Relaxed structures: Fm-3m LaS(100) on P4/nmm AgLaOS(102)

3 cells of LaS(100) on 1 of AgLaOS(102), with [011] along [010]; the film is strained by −2.3% and −2.6% in the plane and +0.9% along its normal. The learned potential PET-MAD placed the film on the substrate, for up to three pairs of terminations. DFT then relaxed up to 6 Å on each side of the interface, with the rest of the substrate held and the rest of the film rigid, and the same atoms of each slab alone.

The interface (12 Ag, 24 La, 12 O and 24 S atoms), relaxed in r2SCAN+rVV10:
72
Lattice="4.0521 0 0 0 12.118 0 0 0 40.96" pbc="T T F"
O 0.002 4.626 6.529
S 0.002 1.232 6.794
Ag 0.003 10.714 6.824
La 2.024 3.716 7.263
La 0 6.855 7.262
S 2.029 9.266 7.385
Ag 2.027 0.139 7.976
O 2.026 5.942 8.013
Ag 4.051 1.325 9.485
O 0.001 7.306 9.518
S 0.005 3.929 9.827
La 4.05 9.608 10.156
La 2.025 6.397 10.364
S 2.028 12.057 10.638
Ag 2.025 2.601 11
O 2.026 8.682 10.972
Ag 0 3.988 12.482
O 0 10.047 12.482
S 0 6.635 12.826
La 0 0.2 13.165
La 2.026 9.132 13.306
S 2.026 2.696 13.645
Ag 2.026 5.343 13.989
O 2.026 11.402 13.989
O 0 0.639 15.495
Ag 0 6.698 15.495
S 0 9.345 15.839
La 0 2.909 16.178
La 2.026 11.842 16.318
S 2.026 5.406 16.657
O 2.026 1.994 17.001
Ag 2.026 8.053 17.001
O 0.007 3.356 18.514
Ag 0 9.361 18.52
S 0.024 12.064 18.833
La 0.025 5.632 19.161
La 2.036 2.418 19.329
S 2.068 8.087 19.74
Ag 2.007 10.767 19.934
O 2.044 4.712 19.991
O 0.067 6.069 21.547
Ag 4.002 12.087 21.51
S 3.917 2.619 21.972
La 2.063 5.091 22.271
La 0.148 8.304 22.298
S 2.101 10.693 22.561
Ag 1.893 1.323 22.997
O 2.193 7.338 23.161
S 0.481 5.007 25.205
S 0.486 0.984 25.439
S 0.422 9.072 25.424
La 2.485 11.113 25.44
La 2.447 7.056 25.521
La 2.564 2.988 25.612
La 0.492 0.991 28.423
S 2.515 3.001 28.444
La 0.487 5.017 28.376
S 2.511 7.037 28.436
S 2.512 11.07 28.383
La 0.482 9.044 28.461
S 0.485 0.977 31.341
La 2.512 2.996 31.346
S 0.485 5.016 31.341
La 2.512 7.035 31.346
S 0.485 9.056 31.341
La 2.512 11.075 31.346
La 0.485 0.978 34.173
La 0.485 5.018 34.173
La 0.485 9.057 34.173
S 2.512 2.999 34.432
S 2.512 7.038 34.432
S 2.512 11.077 34.432

The strained slab of Fm-3m LaS(100) alone (12 La and 12 S atoms), relaxed in r2SCAN+rVV10:
24
Lattice="4.0521 0 0 0 12.118 0 0 0 22.4" pbc="T T F"
S 0.542 0.987 6.663
S 0.542 5.027 6.663
S 0.542 9.066 6.663
La 2.568 3.007 6.94
La 2.568 7.046 6.94
La 2.568 11.086 6.94
La 0.542 0.986 9.734
La 0.543 5.025 9.734
La 0.543 9.064 9.734
S 2.569 3.005 9.757
S 2.569 7.044 9.757
S 2.569 11.084 9.757
S 0.543 0.984 12.663
La 2.57 3.002 12.668
S 0.543 5.023 12.663
La 2.57 7.042 12.668
S 0.543 9.062 12.663
La 2.57 11.081 12.668
La 0.543 0.985 15.495
La 0.543 5.024 15.495
La 0.543 9.064 15.495
S 2.57 3.005 15.754
S 2.57 7.044 15.754
S 2.57 11.084 15.754
